Relaxed structures: P63/mmc WSe2(0001) on F-43m GaAs(100)

10 cells of WSe2(0001) on 6 of GaAs(100), with [1-100] along [001]; the film is strained by +2.7% and −1.1% in the plane and −0.1% along its normal. The learned potential PET-MAD placed the film on the substrate, for up to three pairs of terminations. DFT then relaxed up to 6 Å on each side of the interface, with the rest of the substrate held and the rest of the film rigid, and the same atoms of each slab alone.

The interface (48 As, 48 Ga, 80 Se and 40 W atoms), relaxed in r2SCAN+rVV10:
216
Lattice="3.9949 3.9949 0 -11.9848 11.9848 0 0 0 60.48" pbc="T T F"
Ga 0.001 -0.001 7.06
Ga -3.994 3.994 7.06
Ga -7.989 7.989 7.06
As -0.006 2.286 7.155
As -0.003 5.702 7.155
As -4.001 6.281 7.155
As -3.998 9.697 7.155
As -7.996 10.276 7.155
As -7.993 13.692 7.155
Ga 1.994 1.995 8.662
Ga -2.001 5.99 8.662
Ga 1.993 5.991 8.661
Ga -5.996 9.985 8.662
Ga -2.002 9.986 8.661
Ga -5.997 13.981 8.661
As -2 3.992 10.11
As 1.999 3.991 10.109
As -5.995 7.987 10.11
As -1.996 7.986 10.109
As -9.99 11.982 10.11
As -5.991 11.981 10.109
Ga 0 0 11.517
Ga -3.995 3.995 11.517
Ga 0 3.995 11.517
Ga -7.99 7.99 11.517
Ga -3.995 7.99 11.517
Ga -7.99 11.985 11.517
As 0 1.998 12.93
As -3.995 5.992 12.93
As 0 5.992 12.93
As -7.99 9.987 12.93
As -3.995 9.987 12.93
As -7.99 13.982 12.93
Ga -1.997 1.998 14.342
Ga 1.997 1.997 14.342
Ga -5.992 5.992 14.342
Ga -1.997 5.992 14.342
Ga -9.987 9.987 14.342
Ga -5.992 9.987 14.342
As -1.997 3.995 15.755
As 1.997 3.995 15.755
As -5.992 7.99 15.755
As -1.997 7.99 15.755
As -9.987 11.985 15.755
As -5.992 11.985 15.755
Ga 0 0 17.167
Ga -3.995 3.995 17.167
Ga 0 3.995 17.167
Ga -7.99 7.99 17.167
Ga -3.995 7.99 17.167
Ga -7.99 11.985 17.167
As 0 1.998 18.58
As -3.995 5.992 18.58
As 0 5.992 18.58
As -7.99 9.987 18.58
As -3.995 9.987 18.58
As -7.99 13.982 18.58
Ga -1.997 1.998 19.992
Ga 1.998 1.998 19.992
Ga -5.992 5.992 19.992
Ga -1.997 5.992 19.992
Ga -9.987 9.987 19.992
Ga -5.992 9.987 19.992
As -1.997 3.995 21.404
As 1.997 3.995 21.404
As -5.992 7.99 21.404
As -1.997 7.99 21.404
As -9.987 11.985 21.404
As -5.992 11.985 21.404
Ga 0.001 0.001 22.816
Ga -3.994 3.995 22.813
Ga -0.001 3.989 22.81
Ga -7.991 7.994 22.815
Ga -3.994 7.996 22.804
Ga -7.989 11.991 22.814
As 0.002 1.998 24.222
As -3.991 6.003 24.207
As 0.003 5.987 24.21
As -7.99 9.993 24.217
As -3.998 9.986 24.215
As -7.984 13.987 24.223
Ga -5.989 6.001 25.63
Ga -1.991 5.999 25.635
Ga 1.995 5.988 25.643
Ga -6 9.99 25.646
Ga -9.981 13.985 25.647
Ga -9.981 9.995 25.652
As -2.299 3.997 27.125
As -1.695 8.01 27.131
As -5.692 11.985 27.136
As 2.275 3.99 27.16
As -6.277 7.981 27.154
As -10.261 12.002 27.154
Ga -3.983 7.993 27.343
Ga -0.017 4.009 27.423
Ga -7.973 11.986 27.491
Se -1.288 1.347 30.491
Se 1.901 2.136 30.483
Se -3.702 3.733 30.485
Se -0.483 4.538 30.502
Se -6.093 6.128 30.485
Se -2.903 6.924 30.49
Se -8.479 8.53 30.489
Se -5.284 9.338 30.492
Se -10.894 10.916 30.486
Se -7.701 11.724 30.501
W 3.239 3.478 32.145
W -2.36 5.072 32.142
W -4.754 7.474 32.145
W -1.555 8.27 32.145
W -7.144 9.864 32.149
W -3.947 10.675 32.15
W -9.558 12.268 32.143
W -6.34 13.069 32.145
W 0.055 2.677 32.151
W 0.854 5.887 32.15
Se -1.291 1.34 33.804
Se 1.902 2.136 33.805
Se -3.696 3.738 33.805
Se -0.497 4.538 33.796
Se -6.09 6.13 33.802
Se -2.899 6.927 33.797
Se -8.487 8.531 33.807
Se -5.289 9.329 33.803
Se -10.888 10.922 33.802
Se -7.693 11.725 33.793
Se 0.512 0.75 37.128
Se -1.884 3.147 37.128
Se 1.311 3.946 37.128
Se -4.281 5.543 37.128
Se -1.085 6.343 37.128
Se -6.678 7.941 37.128
Se -3.482 8.739 37.128
Se -9.075 10.337 37.128
Se -5.879 11.136 37.128
Se -8.276 13.533 37.128
W -0.029 2.605 38.785
W 3.167 3.404 38.785
W -2.426 5.002 38.785
W 0.77 5.801 38.785
W -4.823 7.399 38.785
W -1.627 8.198 38.785
W -7.22 9.796 38.785
W -4.024 10.595 38.785
W -9.617 12.193 38.785
W -6.421 12.992 38.785
Se 0.512 0.75 40.444
Se -1.885 3.147 40.444
Se 1.311 3.946 40.444
Se -4.282 5.544 40.444
Se -1.086 6.343 40.444
Se -6.679 7.941 40.444
Se -3.483 8.74 40.444
Se -9.076 10.338 40.444
Se -5.88 11.137 40.444
Se -8.277 13.534 40.444
Se -0.025 2.605 43.667
Se 3.171 3.404 43.667
Se -2.422 5.002 43.667
Se 0.774 5.801 43.667
Se -4.819 7.399 43.667
Se -1.623 8.198 43.667
Se -7.216 9.796 43.667
Se -4.02 10.595 43.667
Se -9.613 12.193 43.667
Se -6.417 12.992 43.667
W 0.517 0.75 45.323
W -1.88 3.147 45.323
W 1.316 3.946 45.323
W -4.277 5.544 45.323
W -1.081 6.343 45.323
W -6.674 7.941 45.323
W -3.478 8.74 45.323
W -9.071 10.338 45.323
W -5.875 11.137 45.323
W -8.272 13.534 45.323
Se -0.023 2.604 46.98
Se 3.172 3.403 46.98
Se -2.42 5.001 46.98
Se 0.776 5.8 46.98
Se -4.817 7.398 46.98
Se -1.621 8.197 46.98
Se -7.214 9.795 46.98
Se -4.018 10.594 46.98
Se -9.611 12.192 46.98
Se -6.415 12.991 46.98
Se 0.524 0.765 50.304
Se -1.873 3.162 50.304
Se 1.323 3.961 50.304
Se -4.27 5.559 50.304
Se -1.074 6.358 50.304
Se -6.667 7.956 50.304
Se -3.471 8.755 50.304
Se -9.064 10.353 50.304
Se -5.868 11.152 50.304
Se -8.265 13.549 50.304
W -0.019 2.619 51.956
W 3.177 3.418 51.956
W -2.416 5.016 51.956
W 0.78 5.816 51.956
W -4.813 7.413 51.956
W -1.617 8.212 51.956
W -7.21 9.81 51.956
W -4.014 10.609 51.956
W -9.607 12.207 51.956
W -6.411 13.006 51.956
Se 0.524 0.765 53.611
Se -1.873 3.162 53.611
Se 1.323 3.961 53.611
Se -4.27 5.559 53.611
Se -1.074 6.357 53.611
Se -6.667 7.955 53.611
Se -3.471 8.755 53.611
Se -9.064 10.352 53.611
Se -5.868 11.152 53.611
Se -8.265 13.548 53.611

The strained slab of P63/mmc WSe2(0001) alone (80 Se and 40 W atoms), relaxed in r2SCAN+rVV10:
120
Lattice="3.9949 3.9949 0 -11.9848 11.9848 0 0 0 36" pbc="T T F"
Se -1.287 1.36 6.459
Se 1.909 2.159 6.459
Se -3.684 3.757 6.459
Se -0.488 4.556 6.459
Se -6.081 6.154 6.459
Se -2.885 6.953 6.459
Se -8.478 8.551 6.459
Se -5.282 9.35 6.459
Se -10.875 10.948 6.459
Se -7.679 11.747 6.459
W 0.055 2.702 8.114
W 3.251 3.501 8.114
W -2.342 5.099 8.114
W 0.854 5.898 8.114
W -4.739 7.496 8.114
W -1.543 8.295 8.114
W -7.136 9.893 8.114
W -3.94 10.692 8.114
W -9.532 12.29 8.114
W -6.337 13.089 8.114
Se -1.286 1.36 9.767
Se 1.909 2.159 9.767
Se -3.683 3.757 9.767
Se -0.487 4.556 9.767
Se -6.08 6.154 9.767
Se -2.884 6.953 9.767
Se -8.477 8.551 9.767
Se -5.281 9.35 9.767
Se -10.874 10.948 9.767
Se -7.678 11.747 9.767
Se 0.576 0.809 13.015
Se -1.82 3.206 13.015
Se 1.375 4.005 13.015
Se -4.217 5.603 13.015
Se -1.021 6.402 13.015
Se -6.614 8 13.015
Se -3.418 8.799 13.015
Se -9.011 10.397 13.015
Se -5.815 11.196 13.015
Se -8.212 13.593 13.015
W 0.035 2.664 14.673
W 3.231 3.463 14.673
W -2.362 5.061 14.673
W 0.834 5.86 14.673
W -4.759 7.458 14.673
W -1.563 8.257 14.673
W -7.156 9.855 14.673
W -3.96 10.654 14.673
W -9.553 12.252 14.673
W -6.357 13.051 14.673
Se 0.576 0.809 16.331
Se -1.821 3.206 16.331
Se 1.375 4.005 16.331
Se -4.218 5.603 16.331
Se -1.022 6.402 16.331
Se -6.615 8 16.331
Se -3.419 8.799 16.331
Se -9.012 10.397 16.331
Se -5.816 11.196 16.331
Se -8.213 13.593 16.331
Se 0.039 2.664 19.555
Se 3.235 3.463 19.555
Se -2.358 5.061 19.555
Se 0.838 5.86 19.555
Se -4.755 7.458 19.555
Se -1.559 8.257 19.555
Se -7.152 9.855 19.555
Se -3.956 10.654 19.555
Se -9.549 12.252 19.555
Se -6.353 13.051 19.555
W 0.581 0.809 21.211
W -1.816 3.207 21.211
W 1.38 4.005 21.211
W -4.213 5.603 21.211
W -1.017 6.402 21.211
W -6.61 8 21.211
W -3.414 8.799 21.211
W -9.007 10.397 21.211
W -5.811 11.196 21.211
W -8.208 13.593 21.211
Se 0.041 2.664 22.868
Se 3.236 3.463 22.868
Se -2.356 5.061 22.868
Se 0.84 5.86 22.868
Se -4.753 7.458 22.868
Se -1.557 8.257 22.868
Se -7.15 9.855 22.868
Se -3.954 10.654 22.868
Se -9.547 12.252 22.868
Se -6.351 13.05 22.868
Se 0.588 0.824 26.191
Se -1.809 3.221 26.191
Se 1.387 4.02 26.191
Se -4.206 5.618 26.191
Se -1.01 6.417 26.191
Se -6.603 8.015 26.191
Se -3.407 8.814 26.191
Se -9 10.412 26.191
Se -5.804 11.211 26.191
Se -8.201 13.608 26.191
W 0.045 2.679 27.843
W 3.241 3.478 27.843
W -2.352 5.076 27.843
W 0.844 5.875 27.843
W -4.749 7.473 27.843
W -1.553 8.272 27.843
W -7.146 9.87 27.843
W -3.95 10.669 27.843
W -9.543 12.267 27.843
W -6.347 13.066 27.843
Se 0.588 0.824 29.498
Se -1.809 3.221 29.498
Se 1.387 4.02 29.498
Se -4.206 5.618 29.498
Se -1.01 6.417 29.498
Se -6.603 8.015 29.498
Se -3.407 8.814 29.498
Se -9 10.412 29.498
Se -5.804 11.211 29.498
Se -8.201 13.608 29.498

The interface (48 As, 48 Ga, 80 Se and 40 W atoms), relaxed in r2SCAN+rVV10:
216
Lattice="3.9949 3.9949 0 -11.9848 11.9848 0 0 0 64" pbc="T T F"
As 0.002 5.972 7.496
As -3.992 9.967 7.496
As -7.987 13.962 7.496
Ga -1.498 5.989 9.281
Ga 1.494 5.989 9.288
Ga -5.493 9.984 9.281
Ga -2.501 9.984 9.288
Ga -9.488 13.979 9.281
Ga -6.496 13.979 9.288
As -1.998 3.994 10.608
As 1.998 3.991 10.609
As -5.993 7.989 10.608
As -1.997 7.986 10.609
As -9.988 11.984 10.608
As -5.991 11.981 10.609
Ga 0 0.022 12.041
Ga -3.995 4.017 12.041
Ga -0.001 3.974 12.04
Ga -7.99 8.011 12.041
Ga -3.996 7.969 12.04
Ga -7.991 11.964 12.04
As 0 1.998 13.456
As -3.995 5.992 13.456
As 0 5.992 13.456
As -7.99 9.987 13.456
As -3.995 9.987 13.456
As -7.99 13.982 13.456
Ga -1.997 1.998 14.868
Ga 1.997 1.997 14.868
Ga -5.992 5.992 14.868
Ga -1.997 5.992 14.868
Ga -9.987 9.987 14.868
Ga -5.992 9.987 14.868
As -1.997 3.995 16.281
As 1.997 3.995 16.281
As -5.992 7.99 16.281
As -1.997 7.99 16.281
As -9.987 11.985 16.281
As -5.992 11.985 16.281
Ga 0 0 17.693
Ga -3.995 3.995 17.693
Ga 0 3.995 17.693
Ga -7.99 7.99 17.693
Ga -3.995 7.99 17.693
Ga -7.99 11.985 17.693
As 0 1.998 19.105
As -3.995 5.992 19.105
As 0 5.992 19.105
As -7.99 9.987 19.105
As -3.995 9.987 19.105
As -7.99 13.982 19.105
Ga -1.997 1.998 20.518
Ga 1.998 1.998 20.518
Ga -5.992 5.992 20.518
Ga -1.997 5.992 20.518
Ga -9.987 9.987 20.518
Ga -5.992 9.987 20.518
As -1.997 3.995 21.93
As 1.997 3.995 21.93
As -5.992 7.99 21.93
As -1.997 7.99 21.93
As -9.987 11.985 21.93
As -5.992 11.985 21.93
Ga 0 0 23.343
Ga -3.995 3.995 23.343
Ga 0 3.995 23.343
Ga -7.99 7.99 23.343
Ga -3.995 7.99 23.343
Ga -7.99 11.985 23.343
As -0.062 2.004 24.705
As -0.021 5.99 24.747
As -3.962 10.002 24.727
As -8.024 13.975 24.744
As -3.939 5.997 24.801
As -7.939 9.967 24.809
Ga 1.909 1.992 26.109
Ga -5.985 6.037 26.14
Ga 1.953 5.964 26.147
Ga -10.024 10.034 26.154
Ga -5.863 10.034 26.213
Ga -1.925 5.93 26.271
As 1.997 3.987 27.549
As -10.063 12.007 27.496
As -5.946 8.033 27.63
As -1.963 8.057 27.583
As -1.945 3.853 27.703
As -5.93 12.021 27.75
Ga -7.891 9.116 28.688
Ga 0.147 3.11 28.817
Ga -3.977 4.494 28.92
Ga -3.933 7.513 28.91
Ga -7.992 15.504 28.959
Ga -8.898 13.146 29.453
As -7.17 11.265 29.786
As 0.71 1.434 30.445
As -3.403 6.006 30.594
Se -8.19 9.297 33.345
Se -7.398 12.503 33.348
Se -1.027 2.122 33.398
Se 2.188 2.928 33.37
Se -3.397 4.492 33.426
Se -0.208 5.314 33.398
Se -5.788 6.897 33.378
Se -2.589 7.707 33.4
Se -4.988 10.093 33.36
Se -10.598 11.7 33.359
W 0.336 3.45 35.042
W 3.537 4.256 35.03
W -4.458 8.248 35.035
W -6.852 10.645 35.001
W -3.655 11.445 35.019
W -9.25 13.043 35.008
W -6.05 13.839 35.007
W -2.058 5.851 35.06
W 1.136 6.64 35.078
W -1.26 9.054 35.058
Se -0.99 2.1 36.709
Se 2.203 2.901 36.682
Se -3.404 4.512 36.722
Se -0.208 5.292 36.718
Se -5.809 6.92 36.696
Se -2.611 7.712 36.707
Se -8.194 9.309 36.664
Se -5.007 10.113 36.674
Se -10.58 11.694 36.67
Se -7.393 12.498 36.66
Se 0.36 3.471 39.93
Se 3.556 4.27 39.93
Se -2.037 5.868 39.93
Se 1.159 6.667 39.93
Se -4.434 8.265 39.93
Se -1.238 9.064 39.93
Se -6.831 10.662 39.93
Se -3.635 11.461 39.93
Se -9.228 13.059 39.93
Se -6.032 13.858 39.93
W -0.981 2.13 41.587
W 2.215 2.929 41.587
W -3.378 4.527 41.587
W -0.182 5.326 41.587
W -5.775 6.924 41.587
W -2.579 7.723 41.587
W -8.172 9.321 41.587
W -4.976 10.12 41.587
W -10.569 11.718 41.587
W -7.373 12.517 41.587
Se 0.359 3.471 43.246
Se 3.555 4.27 43.246
Se -2.038 5.868 43.246
Se 1.158 6.667 43.246
Se -4.435 8.265 43.246
Se -1.239 9.064 43.246
Se -6.832 10.662 43.246
Se -3.636 11.461 43.246
Se -9.229 13.059 43.246
Se -6.033 13.858 43.246
Se -0.977 2.13 46.469
Se 2.219 2.929 46.469
Se -3.374 4.527 46.469
Se -0.178 5.326 46.469
Se -5.771 6.924 46.469
Se -2.575 7.723 46.469
Se -8.168 9.321 46.469
Se -4.972 10.12 46.469
Se -10.565 11.718 46.469
Se -7.369 12.517 46.469
W 0.364 3.471 48.125
W 3.56 4.271 48.125
W -2.033 5.868 48.125
W 1.163 6.667 48.125
W -4.43 8.265 48.125
W -1.234 9.064 48.125
W -6.827 10.662 48.125
W -3.631 11.461 48.125
W -9.224 13.059 48.125
W -6.028 13.858 48.125
Se -0.975 2.13 49.782
Se 2.221 2.929 49.782
Se -3.372 4.527 49.782
Se -0.176 5.326 49.782
Se -5.769 6.924 49.782
Se -2.573 7.723 49.782
Se -8.166 9.321 49.782
Se -4.97 10.12 49.782
Se -10.563 11.718 49.782
Se -7.367 12.517 49.782
Se 0.371 3.486 53.106
Se 3.567 4.285 53.106
Se -2.026 5.883 53.106
Se 1.17 6.682 53.106
Se -4.423 8.28 53.106
Se -1.227 9.079 53.106
Se -6.82 10.677 53.106
Se -3.624 11.476 53.106
Se -9.217 13.074 53.106
Se -6.021 13.873 53.106
W -0.971 2.145 54.758
W 2.225 2.944 54.758
W -3.368 4.542 54.758
W -0.172 5.341 54.758
W -5.765 6.939 54.758
W -2.569 7.738 54.758
W -8.162 9.336 54.758
W -4.966 10.135 54.758
W -10.559 11.733 54.758
W -7.363 12.532 54.758
Se 0.371 3.486 56.413
Se 3.567 4.285 56.413
Se -2.026 5.883 56.413
Se 1.17 6.682 56.413
Se -4.423 8.28 56.413
Se -1.227 9.079 56.413
Se -6.82 10.677 56.413
Se -3.624 11.476 56.413
Se -9.217 13.074 56.413
Se -6.021 13.873 56.413
